Relaxed surfaces of ScSnHg2 (P4/mmm)

Miller indices refer to the conventional cell with roughly a = 4.5 Å, c = 4.4 Å. A slab's termination, or an adsorbate's site, needn't be the most stable one. Unless it was free, the lattice is the bulk crystal's, which may come from another functional.

A (001) slab (6 Hg, 3 Sc and 3 Sn atoms), relaxed in r2SCAN+rVV10 with the first 4 atoms held:
12
Lattice="4.3099 0 0 0 4.3099 0 0 0 26.5734" pbc="T T F"
Sc 0 0 12.119
Sn 2.155 2.155 12.119
Hg 2.155 0 14.454
Hg 0 2.155 14.454
Sn 2.155 2.155 7.306
Sc 0 0 7.571
Hg 2.155 0 9.752
Hg 0 2.155 9.752
Sn 2.155 2.155 16.728
Sc 0 0 16.86
Hg 2.155 0 19.277
Hg 0 2.155 19.277
